Relaxed crystal structures

CoSiP (Pmn21), relaxed in r2SCAN:
{"group": "Pmn2_1", "cell": {"a": 2.643, "b": 5.666, "c": 5.165}, "sites": [["Co", "2a", 0, 0.7609, 0.996], ["P", "2a", 0, 0.125, 0.1749], ["Si", "2a", 0, 0.3833, 0.8279]]}

CoSiP (Pmn21), no spin, relaxed in r2SCAN:
{"group": "Pmn2_1", "cell": {"a": 2.637, "b": 5.678, "c": 5.159}, "sites": [["Co", "2a", 0, 0.7603, 0.996], ["P", "2a", 0, 0.1244, 0.174], ["Si", "2a", 0, 0.3838, 0.8285]]}

CrNiP4 (P21212), relaxed in r2SCAN:
{"group": "P2_12_12", "cell": {"a": 4.853, "b": 5.72, "c": 6.351}, "sites": [["Cr", "2a", 0, 0, 0.1311], ["Ni", "2a", 0, 0, 0.6115], ["P", "4c", 0.1793, 0.3847, 0.1383], ["P", "4c", 0.1689, 0.3742, 0.6168]]}

CrNiP4 (P21212), no spin, relaxed in r2SCAN:
{"group": "P2_12_12", "cell": {"a": 5.025, "b": 5.785, "c": 5.569}, "sites": [["Cr", "2a", 0, 0, 0.1308], ["Ni", "2a", 0, 0, 0.6265], ["P", "4c", 0.1636, 0.3656, 0.125], ["P", "4c", 0.1708, 0.3779, 0.6267]]}

CeFeCoP2 (I-4m2), relaxed in r2SCAN:
{"group": "I-4m2", "cell": {"a": 3.928, "c": 9.504}, "sites": [["Ce", "2a", 0, 0, 0], ["Fe", "2c", 0, 0.5, 0.25], ["Co", "2d", 0, 0.5, 0.75], ["P", "4e", 0, 0, 0.3615]]}

CaCo2P2 (I4/mmm), no spin, relaxed in r2SCAN:
{"group": "I4/mmm", "cell": {"a": 3.782, "c": 9.615}, "sites": [["Ca", "2a", 0, 0, 0], ["Co", "4d", 0, 0.5, 0.25], ["P", "4e", 0, 0, 0.3705]]}
